Relaxed surfaces of Ni3Be2 (I4/mmm)

Miller indices refer to the conventional cell with roughly a = 2.6 Å, c = 13.6 Å. A slab's termination, or an adsorbate's site, needn't be the most stable one. Unless it was free, the lattice is the bulk crystal's, which may come from another functional.

A (105) slab (8 Be and 12 Ni atoms), relaxed in RPBE:
20
Lattice="2.5864 0 0 -1.2932 9.6164 0 0 0 19.9491" pbc="T T F"
Be 1.293 0.151 7.052
Ni 0 2.026 7.133
Be 0 6.009 7.113
Ni 1.293 7.889 7.087
Ni 1.294 4.166 7.261
Ni 0 0.267 8.896
Be 0 8.025 8.887
Ni 1.293 6.131 8.987
Be 0 4.262 9.085
Ni 1.293 2.424 9.217
Ni 1.293 8.113 10.732
Be 0 6.275 10.864
Ni 1.293 4.406 10.962
Ni 1.293 0.654 11.053
Be 0 2.512 11.062
Ni 1.293 6.372 12.688
Be 0 4.528 12.836
Ni 0 8.511 12.816
Be 0 0.77 12.897
Ni 1.293 2.649 12.862

A (105) slab with H added as an adsorbate (16 Be, 1 H and 24 Ni atoms), relaxed in RPBE with the first 20 atoms held:
41
Lattice="5.1728 0 0 -1.2932 9.6164 0 0 0 19.9491" pbc="T T F"
Be 1.293 0.151 5.802
Be 3.88 0.151 5.802
Ni 1.293 7.889 5.837
Ni 3.88 7.889 5.837
Ni 0 2.026 5.883
Ni 2.586 2.026 5.883
Be 0 6.009 5.863
Be 2.586 6.009 5.863
Ni 1.294 4.166 6.011
Ni 3.88 4.166 6.011
Ni 0 0.267 7.646
Ni 2.587 0.267 7.646
Be 0 8.025 7.637
Be 2.586 8.025 7.637
Ni 1.293 6.131 7.737
Ni 3.879 6.131 7.737
Be 0 4.262 7.835
Be 2.586 4.262 7.835
Ni 1.293 2.424 7.967
Ni 3.88 2.424 7.967
Ni 1.292 8.103 9.466
Ni 3.879 8.109 9.494
Be -0.004 6.268 9.611
Be 2.591 6.268 9.611
Ni 1.293 4.407 9.721
Ni 3.878 4.394 9.708
Ni 1.293 0.639 9.804
Ni 3.881 0.638 9.803
Be 0.002 2.502 9.806
Be 2.584 2.499 9.808
Ni 3.88 6.338 11.429
Ni 1.294 6.334 11.452
Be 0 0.743 11.641
Be 2.586 0.756 11.638
Ni 1.292 2.626 11.606
Ni 3.88 2.624 11.603
Be -0.008 4.498 11.584
Be 2.593 4.498 11.584
Ni 0.009 8.489 11.581
Ni 2.576 8.489 11.581
H 1.293 7.741 12.452

A (105) slab with H added as an adsorbate (16 Be, 1 H and 24 Ni atoms), relaxed in RPBE with the first 20 atoms held:
41
Lattice="5.1728 0 0 -1.2932 9.6164 0 0 0 19.9491" pbc="T T F"
Be 1.293 0.151 5.802
Be 3.88 0.151 5.802
Ni 1.293 7.889 5.837
Ni 3.88 7.889 5.837
Ni 0 2.026 5.883
Ni 2.586 2.026 5.883
Be 0 6.009 5.863
Be 2.586 6.009 5.863
Ni 1.294 4.166 6.011
Ni 3.88 4.166 6.011
Ni 0 0.267 7.646
Ni 2.587 0.267 7.646
Be 0 8.025 7.637
Be 2.586 8.025 7.637
Ni 1.293 6.131 7.737
Ni 3.879 6.131 7.737
Be 0 4.262 7.835
Be 2.586 4.262 7.835
Ni 1.293 2.424 7.967
Ni 3.88 2.424 7.967
Ni 1.299 8.104 9.476
Ni 3.872 8.103 9.476
Be 0 6.269 9.607
Be 2.586 6.27 9.628
Ni 1.29 4.403 9.713
Ni 3.881 4.403 9.713
Ni 1.294 0.633 9.813
Ni 3.881 0.644 9.795
Be 0.002 2.502 9.808
Be 2.584 2.502 9.804
Ni 1.279 6.346 11.469
Ni 3.894 6.344 11.468
Be -0.004 0.752 11.646
Be 2.59 0.751 11.645
Ni 1.294 2.628 11.603
Ni 3.878 2.629 11.602
Be 0.001 4.49 11.586
Be 2.584 4.506 11.579
Ni -0.002 8.504 11.575
Ni 2.586 8.511 11.553
H -0.002 7.018 12.427

A (105) slab with H added as an adsorbate (16 Be, 1 H and 24 Ni atoms), relaxed in RPBE with the first 20 atoms held:
41
Lattice="5.1728 0 0 -1.2932 9.6164 0 0 0 19.9491" pbc="T T F"
Be 1.293 0.151 5.802
Be 3.88 0.151 5.802
Ni 1.293 7.889 5.837
Ni 3.88 7.889 5.837
Ni 0 2.026 5.883
Ni 2.586 2.026 5.883
Be 0 6.009 5.863
Be 2.586 6.009 5.863
Ni 1.294 4.166 6.011
Ni 3.88 4.166 6.011
Ni 0 0.267 7.646
Ni 2.587 0.267 7.646
Be 0 8.025 7.637
Be 2.586 8.025 7.637
Ni 1.293 6.131 7.737
Ni 3.879 6.131 7.737
Be 0 4.262 7.835
Be 2.586 4.262 7.835
Ni 1.293 2.424 7.967
Ni 3.88 2.424 7.967
Ni 1.293 8.117 9.476
Ni 3.878 8.112 9.474
Be 0.001 6.277 9.616
Be 2.585 6.275 9.612
Ni 1.289 4.4 9.71
Ni 3.882 4.401 9.711
Ni 1.289 0.656 9.806
Ni 3.886 0.656 9.805
Be 0 2.515 9.796
Be 2.586 2.508 9.835
Ni 1.297 6.384 11.432
Ni 3.877 6.381 11.435
Be 2.585 0.775 11.631
Ni 1.271 2.666 11.646
Ni 3.901 2.666 11.646
Be 2.585 4.537 11.571
Be 0 4.557 11.578
Ni -0.001 8.514 11.552
Ni 2.585 8.516 11.554
Be 0 0.785 11.69
H -0.001 2.136 12.639

A (105) slab with H added as an adsorbate (16 Be, 1 H and 24 Ni atoms), relaxed in RPBE with the first 20 atoms held:
41
Lattice="5.1728 0 0 -1.2932 9.6164 0 0 0 19.9491" pbc="T T F"
Be 1.293 0.151 5.802
Be 3.88 0.151 5.802
Ni 1.293 7.889 5.837
Ni 3.88 7.889 5.837
Ni 0 2.026 5.883
Ni 2.586 2.026 5.883
Be 0 6.009 5.863
Be 2.586 6.009 5.863
Ni 1.294 4.166 6.011
Ni 3.88 4.166 6.011
Ni 0 0.267 7.646
Ni 2.587 0.267 7.646
Be 0 8.025 7.637
Be 2.586 8.025 7.637
Ni 1.293 6.131 7.737
Ni 3.879 6.131 7.737
Be 0 4.262 7.835
Be 2.586 4.262 7.835
Ni 1.293 2.424 7.967
Ni 3.88 2.424 7.967
Ni 1.299 8.117 9.473
Ni 3.872 8.115 9.474
Be 0.004 6.281 9.616
Be 2.582 6.272 9.609
Ni 1.292 4.39 9.729
Ni 3.88 4.411 9.707
Ni 1.295 0.638 9.774
Ni 3.88 0.669 9.843
Be -0.001 2.505 9.804
Be 2.587 2.506 9.804
Ni 1.302 6.402 11.436
Ni 3.872 6.405 11.429
Ni 0 8.506 11.528
Ni 1.291 2.707 11.623
Ni 3.88 2.692 11.597
Be -0.012 4.577 11.584
Be 2.597 4.571 11.584
Ni 2.584 8.555 11.578
Be 0.077 0.822 11.689
Be 2.508 0.824 11.688
H 1.286 1.549 12.71

A (105) slab with OH added as an adsorbate (16 Be, 1 H, 24 Ni and 1 O atoms), relaxed in RPBE with the first 20 atoms held:
42
Lattice="5.1728 0 0 -1.2932 9.6164 0 0 0 19.9491" pbc="T T F"
Be 1.293 0.151 5.802
Be 3.88 0.151 5.802
Ni 1.293 7.889 5.837
Ni 3.88 7.889 5.837
Ni 0 2.026 5.883
Ni 2.586 2.026 5.883
Be 0 6.009 5.863
Be 2.586 6.009 5.863
Ni 1.294 4.166 6.011
Ni 3.88 4.166 6.011
Ni 0 0.267 7.646
Ni 2.587 0.267 7.646
Be 0 8.025 7.637
Be 2.586 8.025 7.637
Ni 1.293 6.131 7.737
Ni 3.879 6.131 7.737
Be 0 4.262 7.835
Be 2.586 4.262 7.835
Ni 1.293 2.424 7.967
Ni 3.88 2.424 7.967
Ni 1.301 8.128 9.46
Ni 3.872 8.126 9.46
Be 0.004 6.292 9.616
Be 2.582 6.281 9.602
Ni 1.292 4.399 9.717
Ni 3.88 4.417 9.688
Ni 1.294 0.653 9.839
Be 0.012 2.509 9.789
Be 2.575 2.511 9.791
Ni 3.88 0.68 9.908
Ni 1.309 6.377 11.435
Ni 3.865 6.388 11.424
Ni 0.003 8.43 11.496
Ni 3.882 2.701 11.558
Ni 1.291 2.787 11.609
Be -0.027 4.586 11.567
Be 2.613 4.572 11.567
Ni 2.582 8.511 11.576
Be 0.027 0.767 11.838
Be 2.559 0.772 11.838
O 1.292 1.14 12.905
H 1.29 1.256 13.87

A (105) slab with OH added as an adsorbate (16 Be, 1 H, 24 Ni and 1 O atoms), relaxed in RPBE with the first 20 atoms held:
42
Lattice="5.1728 0 0 -1.2932 9.6164 0 0 0 19.9491" pbc="T T F"
Be 1.293 0.151 5.802
Be 3.88 0.151 5.802
Ni 1.293 7.889 5.837
Ni 3.88 7.889 5.837
Ni 0 2.026 5.883
Ni 2.586 2.026 5.883
Be 0 6.009 5.863
Be 2.586 6.009 5.863
Ni 1.294 4.166 6.011
Ni 3.88 4.166 6.011
Ni 0 0.267 7.646
Ni 2.587 0.267 7.646
Be 0 8.025 7.637
Be 2.586 8.025 7.637
Ni 1.293 6.131 7.737
Ni 3.879 6.131 7.737
Be 0 4.262 7.835
Be 2.586 4.262 7.835
Ni 1.293 2.424 7.967
Ni 3.88 2.424 7.967
Ni 1.293 8.135 9.463
Ni 3.879 8.123 9.466
Be 0.002 6.287 9.615
Be 2.584 6.289 9.607
Ni 1.296 4.407 9.703
Ni 3.876 4.407 9.703
Ni 1.261 0.676 9.835
Ni 3.913 0.676 9.833
Be 0 2.541 9.798
Be 2.586 2.52 9.855
Ni 1.303 6.394 11.432
Ni 3.871 6.398 11.432
Be -0.001 4.625 11.525
Ni 0.011 8.491 11.537
Ni 2.574 8.497 11.54
Be 2.586 0.765 11.559
Ni 1.276 2.747 11.648
Ni 3.898 2.746 11.649
Be 2.587 4.559 11.559
Be 0.001 0.675 11.858
O 0.003 1.762 13.004
H 0.004 1.687 13.968
